Relaxed structures from a DFT study of these cases:
- rutile TiO2 with 2 Nd for Ti and 1 O vacancy in 8 formula units; lowest arrangement found, stress-free
- anatase TiO2 with 2 Nd for Ti and 1 O vacancy in 8 formula units; lowest arrangement found, stress-free
- α-PbO2-type TiO2 with 2 Nd for Ti and 1 O vacancy in 8 formula units; lowest arrangement found, stress-free
- brookite TiO2 with 2 Nd for Ti and 1 O vacancy in 8 formula units; lowest arrangement found, stress-free

They can include metastable forms, forms that only their symmetry keeps from distorting, and reference structures, such as a clean host or a free molecule. Many lattices were held, and may come from another functional. Learned potentials proposed many of the starting structures, and made any amorphous part.

A crystal, started in the rutile structure (Nd2Ti6O15), loosely relaxed in PBEsol with the lattice free:
{"group": "C2", "cell": {"a": 14.105, "b": 7.332, "c": 6.284, "beta": 115.38}, "sites": [["Nd", "4c", 0.2485, 0.211, 0.2988], ["O", "2a", 0, 0.5714, 0], ["O", "2a", 0, 0.9302, 0], ["O", "2b", 0, 0.0688, 0.5], ["O", "4c", 0.0962, 0.2947, 0.3333], ["O", "4c", 0.0966, 0.7428, 0.3868], ["O", "4c", 0.1111, 0.749, 0.8021], ["O", "4c", 0.1122, 0.2618, 0.916], ["O", "4c", 0.2371, 0.058, 0.6897], ["O", "4c", 0.2419, 0.8968, 0.2416], ["Ti", "2a", 0, 0.3296, 0], ["Ti", "2b", 0, 0.8182, 0.5], ["Ti", "4c", 0.1134, 0.7735, 0.1019], ["Ti", "4c", 0.1369, 0.2161, 0.6463]]}

A crystal, started in the rutile structure (2 Nd, 15 O and 6 Ti atoms), loosely relaxed in PBEsol with the lattice free:
23
Lattice="4.406 4.7879 0.0798 4.6667 -5.0649 -0.1159 -4.5168 0.0053 -6.1109" pbc="T T T"
O 1.373 -3.548 -6.184
Ti -0.082 0.195 -5.918
Ti -0.139 4.65 -5.93
O 1.008 3.708 -4.93
Ti 2.016 -2.451 -4.705
O 0.654 -1.136 -4.689
O 3.73 0.28 -4.62
Nd 2.831 2.328 -4.613
O -0.985 0.849 -4.515
O 3.123 -1.841 -3.294
O 1.306 -3.344 -3.2
Nd 5.033 -0.725 -2.926
Ti -0.159 0.208 -2.809
O 1.22 1.568 -2.833
O 2.768 3.535 -2.619
Ti 2.182 -2.337 -1.748
O 0.912 -0.967 -1.696
O 3.701 -4.115 -1.566
O 3.658 0.876 -1.465
Ti 2.382 2.079 -1.379
O 3.578 -1.464 -0.674
O 5.892 1.233 -0.215
O 7.633 -1.796 -0.072

A crystal, started in the rutile structure (2 Nd, 15 O and 6 Ti atoms), loosely relaxed in PBEsol with the lattice free:
23
Lattice="5.1738 5.1881 0.3529 4.5245 -4.5373 -0.0028 -5.0686 -0.5488 -6.6589" pbc="T T T"
O 1.271 -3.226 -6.358
Ti 0.073 0.087 -6.328
O 3.138 -1.412 -6.194
Ti 2.374 2.46 -5.326
Ti 2.037 -2.519 -4.788
O 0.666 -1.054 -4.846
O -1.095 0.61 -4.829
O 1.258 3.758 -4.735
O 3.46 1.227 -4.58
O 1.139 -3.285 -3.365
O 3.036 -1.536 -3.361
Ti -0.509 -0.584 -3.333
Nd 4.658 0.151 -2.9
O 3.429 3.341 -2.707
O 3.395 -3.843 -2.1
Ti 2.16 -2.338 -1.995
O 0.805 -0.959 -1.982
O 5.845 -0.521 -1.002
O 3.936 1.253 -0.972
Ti 2.893 2.903 -0.898
O 3.223 -1.682 -0.465
Nd 4.589 -4.155 -0.156
O 6.387 1.976 0.188

A crystal, started in the rutile structure (2 Nd, 15 O and 6 Ti atoms), relaxed in PBEsol with the lattice free:
23
Lattice="5.6052 5.6174 0.2577 4.4745 -4.4717 0.0107 -5.2115 -0.7329 -6.1831" pbc="T T T"
O 1.288 -3.137 -6.043
O -1.26 3.09 -5.967
Ti 0.289 0.374 -5.931
O 1.536 1.702 -5.779
Ti 2.296 -2.163 -4.729
O 0.713 -0.975 -4.551
O -1.039 0.704 -4.536
O 1.59 4.156 -4.526
O 3.832 1.258 -4.258
Ti 2.58 2.621 -4.262
Ti -0.597 -0.613 -3.161
O 2.854 -1.591 -3.026
O 3.818 3.645 -2.979
Nd 4.633 -0.212 -2.7
O 1.695 2.225 -2.651
O 3.035 -3.903 -1.898
O 0.633 -1.101 -1.812
Ti 2.132 -2.317 -1.426
Ti 2.922 2.903 -1.304
O 4.289 1.539 -1.146
O 6.259 -0.036 -1.042
O 3.303 -1.706 -0.282
Nd 4.725 -3.853 -0.179

A crystal, started in the rutile structure (2 Nd, 15 O and 6 Ti atoms), relaxed in r2SCAN+rVV10 with the lattice free:
23
Lattice="5.4813 5.4154 0.3471 4.5105 -4.4438 -0.0203 -5.1876 -0.7057 -6.3483" pbc="T T T"
O 1.313 -3.203 -6.186
Ti 0.274 0.275 -6.056
O -1.31 3.052 -6.069
O 1.545 1.567 -5.87
Ti 2.294 -2.208 -4.859
O 0.68 -1.059 -4.674
O -1.028 0.675 -4.64
O 1.47 3.94 -4.537
O 3.781 1.187 -4.312
Ti 2.419 2.42 -4.179
O 2.808 -1.618 -3.179
Ti -0.583 -0.611 -3.242
O 3.664 3.487 -2.961
Nd 4.569 -0.269 -2.676
O 1.594 2.023 -2.579
O 3.065 -3.903 -2.006
O 0.635 -1.128 -1.891
Ti 2.169 -2.304 -1.525
Ti 2.86 2.798 -1.234
O 4.273 1.491 -1.107
O 6.221 -0.129 -1.034
O 3.429 -1.599 -0.567
Nd 4.688 -3.919 -0.212

A crystal, started in the rutile structure (2 Nd, 15 O and 6 Ti atoms), relaxed in LDA with the lattice free:
23
Lattice="5.531 5.5171 0.2878 4.4515 -4.428 0.0124 -5.1789 -0.7176 -6.1617" pbc="T T T"
O 1.272 -3.117 -5.998
Ti 0.261 0.352 -5.891
O -1.26 3.056 -5.944
O 1.499 1.669 -5.726
Ti 2.273 -2.146 -4.704
O 0.701 -0.974 -4.526
O -1.05 0.691 -4.507
O 1.551 4.087 -4.473
O 3.763 1.196 -4.214
Ti 2.529 2.557 -4.216
Ti -0.594 -0.607 -3.144
O 2.816 -1.589 -3.011
O 3.757 3.558 -2.948
Nd 4.585 -0.239 -2.652
O 1.646 2.169 -2.607
O 3.01 -3.873 -1.889
O 0.627 -1.098 -1.806
Ti 2.114 -2.299 -1.415
Ti 2.88 2.848 -1.283
O 4.239 1.498 -1.118
O 6.21 -0.056 -1.013
O 3.297 -1.688 -0.289
Nd 4.685 -3.831 -0.179

A crystal, started in the columbite structure (2 Nd, 15 O and 6 Ti atoms), relaxed in PBEsol with the lattice free:
23
Lattice="0.2379 0.101 5.1682 4.8778 5.6164 0.33 -4.6825 5.454 -0.1064" pbc="T T T"
O 1.402 3.021 0.218
O -1.099 7.514 0.573
O 3.774 4.842 0.664
Ti -2.685 3.927 0.753
O -0.983 4.781 0.859
Nd -0.08 1.305 1.2
Ti -0.023 6.236 1.317
Ti 2.619 3.722 1.551
O -3.638 4.793 2.054
O 1.485 5.101 2.075
O 2.449 8.085 2.314
O 1.444 2.424 2.807
O -0.711 6.345 3.081
O -1.043 9.018 3.162
O 3.948 6.294 3.603
Nd 0.371 4.329 3.923
Ti 0.133 10.141 3.957
Ti -2.031 7.29 4.057
Ti 2.502 7.439 4.054
O -2.979 5.862 4.728
O -1.152 2.732 4.782
O 1.392 8.954 4.834
O 1.384 6.259 4.902

A crystal, started in the columbite structure (2 Nd, 15 O and 6 Ti atoms), loosely relaxed in r2SCAN+rVV10 with the lattice free:
23
Lattice="0.2109 0.0792 5.18 4.8206 5.6074 0.2844 -4.6773 5.4892 -0.1061" pbc="T T T"
O 1.394 3.04 0.185
O 3.731 4.832 0.613
O -1.122 7.518 0.567
Ti -2.698 3.916 0.777
O -0.993 4.769 0.885
Nd -0.097 1.31 1.186
Ti -0.046 6.257 1.319
Ti 2.587 3.734 1.535
O -3.62 4.84 2.051
O 1.472 5.114 2.089
O 2.308 8.047 2.253
O 1.409 2.423 2.785
O -0.735 6.368 3.08
O -1.06 9.034 3.134
O 3.862 6.278 3.548
Nd 0.303 4.318 3.908
Ti 0.102 10.182 3.923
Ti -2.068 7.314 4.04
Ti 2.406 7.403 4.013
O -3.032 5.885 4.687
O -1.193 2.704 4.782
O 1.312 8.943 4.793
O 1.335 6.234 4.915

A crystal, started in the columbite structure (2 Nd, 15 O and 6 Ti atoms), loosely relaxed in LDA with the lattice free:
23
Lattice="0.215 0.0841 5.1213 4.8046 5.5397 0.2918 -4.6369 5.4014 -0.1036" pbc="T T T"
O 1.369 2.978 0.201
O 3.724 4.776 0.632
O -1.101 7.429 0.554
Ti -2.669 3.895 0.724
O -0.967 4.717 0.869
Nd -0.109 1.292 1.176
Ti -0.003 6.168 1.302
Ti 2.585 3.662 1.526
O -3.6 4.753 2.04
O 1.474 5.057 2.058
O 2.346 7.955 2.231
O 1.404 2.384 2.763
O -0.711 6.284 3.051
O -1.061 8.905 3.119
O 3.883 6.225 3.546
Nd 0.321 4.262 3.864
Ti 0.124 10.035 3.893
Ti -2.029 7.207 4.011
Ti 2.412 7.323 3.962
O -1.188 2.705 4.732
O -2.975 5.754 4.672
O 1.31 8.799 4.746
O 1.342 6.144 4.845

A crystal, started in the brookite structure (2 Nd, 15 O and 6 Ti atoms), loosely relaxed in PBEsol with the lattice free:
23
Lattice="0.1625 -0.1028 5.2873 -0.0588 5.5598 -0.108 -9.8242 0.101 -0.291" pbc="T T T"
O -7.729 2.27 -0.27
O -6.046 4.505 -0.032
O -2.358 0.962 0.242
Ti -1.289 5.197 0.514
O -9.511 0.84 0.64
Nd -3.717 2.752 1.072
Ti -8.634 2.431 1.446
O -0.071 3.547 1.475
Ti -6.211 5.106 1.73
O -4.943 0.85 1.847
O -2.259 4.547 2.061
O -7.291 3.314 2.404
O -7.522 0.519 2.694
O -5 4.042 2.713
O -2.389 2.006 2.805
O -9.655 2.1 3.171
Ti -1.252 3.336 3.183
Nd -3.53 0.177 3.723
Ti -8.739 0.835 4.049
Ti -6.173 3.037 4.031
O -0.092 4.805 4.122
O -4.858 1.956 4.485
O -2.307 3.879 4.716

A crystal, started in the brookite structure (Nd2Ti6O15), relaxed in PBEsol with the lattice free:
{"group": "P-1", "cell": {"a": 5.728, "b": 5.735, "c": 9.935, "alpha": 95.08, "beta": 98.03, "gamma": 90.8}, "sites": [["Nd", "2i", 0.4267, 0.177, 0.1522], ["O", "1h", 0.5, 0.5, 0.5], ["O", "2i", 0.0916, 0.2032, 0.5233], ["O", "2i", 0.105, 0.9612, 0.2307], ["O", "2i", 0.1679, 0.3681, 0.9915], ["O", "2i", 0.2172, 0.6461, 0.7009], ["O", "2i", 0.3074, 0.8409, 0.0036], ["O", "2i", 0.3523, 0.5498, 0.2391], ["O", "2i", 0.3671, 0.0854, 0.7098], ["Ti", "2i", 0.0777, 0.9391, 0.6443], ["Ti", "2i", 0.143, 0.6699, 0.0961], ["Ti", "2i", 0.362, 0.3867, 0.6343]]}

A crystal, started in the brookite structure (Nd2Ti6O15), loosely relaxed in r2SCAN+rVV10 with the lattice free:
{"group": "P-1", "cell": {"a": 5.684, "b": 5.745, "c": 9.912, "alpha": 94.88, "beta": 97.44, "gamma": 90.9}, "sites": [["Nd", "2i", 0.4262, 0.1827, 0.1507], ["O", "1h", 0.5, 0.5, 0.5], ["O", "2i", 0.0875, 0.2054, 0.525], ["O", "2i", 0.0994, 0.9662, 0.2307], ["O", "2i", 0.1745, 0.3764, 0.9868], ["O", "2i", 0.2141, 0.6375, 0.7033], ["O", "2i", 0.2969, 0.8494, 0.0022], ["O", "2i", 0.3488, 0.5548, 0.2386], ["O", "2i", 0.3745, 0.0745, 0.7029], ["Ti", "2i", 0.0804, 0.9305, 0.6426], ["Ti", "2i", 0.1374, 0.6745, 0.0971], ["Ti", "2i", 0.3633, 0.3813, 0.6346]]}

A crystal, started in the brookite structure (Nd2Ti6O15), loosely relaxed in LDA with the lattice free:
{"group": "P-1", "cell": {"a": 5.655, "b": 5.697, "c": 9.83, "alpha": 94.86, "beta": 97.9, "gamma": 90.91}, "sites": [["Nd", "2i", 0.4261, 0.1799, 0.151], ["O", "1h", 0.5, 0.5, 0.5], ["O", "2i", 0.0906, 0.2037, 0.524], ["O", "2i", 0.1051, 0.962, 0.23], ["O", "2i", 0.1724, 0.3736, 0.9886], ["O", "2i", 0.2158, 0.6448, 0.7021], ["O", "2i", 0.3008, 0.8471, 0.0015], ["O", "2i", 0.3509, 0.552, 0.2388], ["O", "2i", 0.3694, 0.083, 0.7096], ["Ti", "2i", 0.0782, 0.9366, 0.6444], ["Ti", "2i", 0.1402, 0.6729, 0.0964], ["Ti", "2i", 0.3614, 0.385, 0.6349]]}
